Relaxed surfaces of CaTi2O5 (Cmcm)

Miller indices refer to the conventional cell with roughly a = 3.8 Å, b = 10.2 Å, c = 10.4 Å. A slab's termination, or an adsorbate's site, needn't be the most stable one. Unless it was free, the lattice is the bulk crystal's, which may come from another functional.

A (110) slab (6 Ca, 30 O and 12 Ti atoms), relaxed in r2SCAN with the first 16 atoms held:
48
Lattice="5.5101 0 0 0 10.535 0 0 0 24.1652" pbc="T T F"
O 5.452 5.85 10.981
O 5.452 9.953 10.981
Ca 1.094 7.901 11.389
O 1.283 2.634 11.456
Ti 1.836 0.7 11.653
Ti 1.836 4.567 11.653
O 2.61 6.374 11.927
O 2.61 9.429 11.927
O 3.488 1.106 12.238
O 3.488 4.161 12.238
Ti 4.261 5.968 12.513
Ti 4.261 9.835 12.513
O 4.815 7.901 12.709
Ca 5.004 2.634 12.776
O 0.645 0.582 13.184
O 0.645 4.685 13.184
O 1.298 5.711 7.649
O 1.298 10.092 7.649
Ca 2.273 7.901 7.656
O 2.547 2.634 7.809
O 3.872 6.308 8.055
O 3.872 9.495 8.055
Ti 2.947 0.742 8.274
Ti 2.947 4.526 8.274
O 4.632 1.079 8.899
O 4.632 4.189 8.899
Ti 5.481 5.97 8.909
Ti 5.481 9.832 8.909
O 0.518 7.901 9.13
Ca 0.663 2.634 9.246
O 1.955 0.707 9.758
O 1.955 4.56 9.758
O 4.142 5.975 14.408
O 4.142 9.828 14.408
Ca 5.434 7.901 14.919
O 0.069 2.634 15.036
Ti 0.616 0.703 15.257
Ti 0.616 4.565 15.257
O 1.465 6.346 15.266
O 1.465 9.456 15.266
Ti 3.151 6.009 15.891
Ti 3.151 9.793 15.891
O 2.226 1.04 16.11
O 2.226 4.227 16.11
O 3.551 7.901 16.357
O 4.799 0.443 16.516
Ca 3.825 2.634 16.509
O 4.799 4.824 16.516

A (131) slab (10 Ca, 50 O and 20 Ti atoms), relaxed in r2SCAN:
80
Lattice="7.582 0 0 2.6832 10.8328 0 0 0 27.141" pbc="T T F"
O 7.965 4.313 7.506
O 7.337 9.777 7.625
O 3.668 2.42 7.798
O 2.951 5.459 7.793
Ca 1.304 2.281 8.143
Ti 3.898 0.544 8.235
Ti 8.776 5.332 8.595
O 2.194 0.186 8.673
Ca 3.51 7.586 8.686
Ti 3.875 4.103 8.782
O 2.454 9.72 8.938
O 8.768 7.307 9.001
Ti 8.307 9.298 9.135
O 4.959 0.386 9.611
O 2.239 3.923 9.6
O 4.664 5.808 9.632
O 5.208 3.451 9.907
O 7.594 4.984 10.222
O 0.785 1.807 10.259
O 4.464 8.656 10.428
Ti 3.843 10.562 10.382
Ti 5.764 5.069 10.843
O 7.416 8.955 10.833
Ca 6.217 1.684 10.882
Ti 1.201 3.431 11.324
Ca 8.386 6.92 11.303
O 9.927 10.475 11.444
O 5.19 10.637 11.623
Ti 5.729 8.763 11.723
O 6.184 6.792 11.76
O 1.964 5.142 12.099
O 7.229 3.285 12.272
O 2.515 2.782 12.381
O 4.891 4.47 12.493
O 9.491 8.142 12.811
O 5.74 1.146 13.006
Ti 8.925 10.067 13.01
Ca 3.526 0.993 13.246
Ti 3.138 4.45 13.25
O 4.846 8.484 13.506
O 7.168 9.657 13.635
Ti 6.192 2.859 13.891
Ca 5.804 6.316 13.895
O 3.59 6.162 14.135
Ti 3.088 8.075 14.131
O 2.522 9.999 14.33
O 4.439 2.839 14.649
O 6.815 4.526 14.76
O 2.1 4.024 14.869
O 7.366 2.166 15.042
O 3.146 0.516 15.381
Ti 6.285 9.378 15.418
O 6.823 7.504 15.518
O 2.086 7.666 15.697
Ca 0.944 0.389 15.838
Ti 8.129 3.877 15.817
Ti 3.565 2.239 16.298
Ca 3.113 5.624 16.259
O 4.597 9.186 16.308
O 7.549 9.485 16.713
Ti 8.17 7.58 16.759
O 1.736 2.325 16.919
O 8.545 5.502 16.882
O 4.122 3.858 17.234
O 4.666 1.501 17.509
O 7.091 3.386 17.541
O 4.371 6.922 17.53
Ti 3.706 8.844 18.006
O 0.562 0.001 18.14
O 9.559 8.422 18.203
Ti 5.455 3.205 18.359
Ti 0.553 1.977 18.546
O 7.136 7.123 18.468
Ca 8.503 10.556 18.455
Ti 5.432 6.765 18.906
Ca 8.026 5.028 18.998
O 6.379 1.849 19.348
O 5.662 4.889 19.343
O 4.677 8.364 19.516
O 1.365 2.996 19.635

A (112) slab (8 Ca, 40 O and 16 Ti atoms), relaxed in r2SCAN:
64
Lattice="5.5101 0 0 2.4614 12.6166 0 0 0 26.1956" pbc="T T F"
O 4.786 11.481 7.389
O 1.635 7.702 7.674
O 5.741 1.407 7.948
O 0.985 5.017 7.858
Ca 6.084 9.704 7.87
Ti 1.685 0.245 8.223
O 3.974 5.982 8.306
Ti 5.809 6.3 8.706
O 2.975 1.426 8.814
Ti 3.073 7.451 8.757
O 4.764 8.267 9.019
Ca 1.422 3.317 9.107
Ti 4.671 1.057 9.492
O 2.111 9.842 9.61
O 3.218 12.413 9.724
O 1.893 6.872 10.102
O 5.115 2.502 10.459
O 5.57 5.273 10.518
O 2.647 4.126 10.824
Ca 6.079 8.704 10.896
Ti 2.863 10.887 10.897
O 6.617 12.444 10.984
O 4.617 10.364 11.11
Ti 4.258 4.319 11.562
Ti 1.72 5.779 11.745
O 7.346 10.104 12.278
Ca 5.421 1.335 12.403
O 3.481 5.82 12.364
Ti 5.381 11.672 12.355
O 3.742 12.253 12.398
O 6.722 7.418 12.616
O 6.182 4.842 13.048
O 4.194 3.202 13.147
O 3.655 0.627 13.58
O 1.385 2.225 13.831
Ca 4.955 6.71 13.793
O 3.586 8.408 13.798
Ti 1.947 8.989 13.841
O 5.492 10.557 13.918
Ti 3.147 2.265 14.451
Ti 6.119 3.725 14.634
O 2.711 10.297 15.086
O 6.221 8.217 15.212
Ti 4.466 9.774 15.299
Ca 6.759 11.957 15.3
O 2.22 3.919 15.372
O 4.806 2.772 15.678
O 5.262 5.542 15.737
O 2.974 1.172 16.094
O 4.11 8.248 16.471
O 5.217 10.819 16.586
Ti 5.706 6.987 16.703
Ca 3.444 4.727 17.089
O 2.564 12.394 17.176
Ti 1.794 0.593 17.439
O 1.892 6.618 17.382
Ti 4.567 1.744 17.49
O 0.893 2.063 17.89
Ti 3.182 7.8 17.972
O 4.636 6.638 18.247
O 3.882 3.027 18.338
Ca 6.755 10.957 18.326
O 3.232 0.343 18.522
O 2.542 9.18 18.807

A (130) slab (10 Ca, 50 O and 20 Ti atoms), relaxed in r2SCAN:
80
Lattice="7.582 0 0 0 10.535 0 0 0 27.3909" pbc="T T F"
O 2.698 0.614 7.635
O 2.698 4.654 7.635
O 5.301 5.644 7.702
O 5.301 10.159 7.702
Ca 6.001 7.901 8.044
O 5.906 2.634 8.403
Ca 3.465 2.634 8.539
Ti 3.562 5.807 8.516
Ti 3.562 9.996 8.516
O 3.71 7.901 8.56
Ti 6.152 0.781 8.968
Ti 6.152 4.486 8.968
O 7.018 6.394 9.392
O 7.018 9.409 9.392
O 4.523 0.68 9.805
O 4.523 4.588 9.805
O 2.319 5.808 10.133
O 2.319 9.995 10.133
O 7.467 1.091 10.229
O 7.467 4.176 10.229
Ti 0.494 5.972 10.749
Ti 0.494 9.831 10.749
Ca 3.1 7.901 10.83
O 3.082 2.634 10.901
O 0.898 7.901 11.218
Ca 0.886 2.634 11.465
Ti 3.464 0.756 11.558
Ti 3.464 4.512 11.558
O 4.206 6.351 11.98
O 4.206 9.452 11.98
O 1.837 0.674 12.42
O 1.837 4.594 12.42
O 7.103 5.835 12.496
O 7.103 9.967 12.496
O 4.705 1.123 12.808
O 4.705 4.145 12.808
Ti 5.366 5.979 13.278
Ti 5.366 9.824 13.278
Ca 0.383 7.901 13.369
O 0.412 2.634 13.656
O 5.767 7.901 13.734
Ca 5.796 2.634 14.022
Ti 0.813 0.711 14.113
Ti 0.813 4.556 14.113
O 1.474 6.391 14.583
O 1.474 9.412 14.583
O 6.658 0.568 14.895
O 6.658 4.7 14.895
O 4.343 5.941 14.971
O 4.343 9.861 14.971
O 1.973 1.083 15.411
O 1.973 4.184 15.411
Ti 2.715 6.023 15.833
Ti 2.715 9.779 15.833
Ca 5.293 7.901 15.926
O 5.281 2.634 16.173
O 3.098 7.901 16.49
Ti 5.685 0.704 16.642
Ca 3.079 2.634 16.561
Ti 5.685 4.563 16.642
O 6.294 6.359 17.162
O 6.294 9.444 17.162
O 3.86 0.54 17.258
O 3.86 4.728 17.258
O 1.656 5.947 17.586
O 1.656 9.855 17.586
O 6.743 1.126 17.999
O 6.743 4.141 17.999
Ti 0.027 6.049 18.423
Ti 0.027 9.754 18.423
O 2.469 2.634 18.831
Ti 2.617 0.539 18.875
Ti 2.617 4.728 18.875
Ca 2.714 7.901 18.852
O 0.273 7.901 18.987
Ca 0.178 2.634 19.346
O 0.878 0.376 19.689
O 0.878 4.891 19.689
O 3.481 5.881 19.756
O 3.481 9.921 19.756
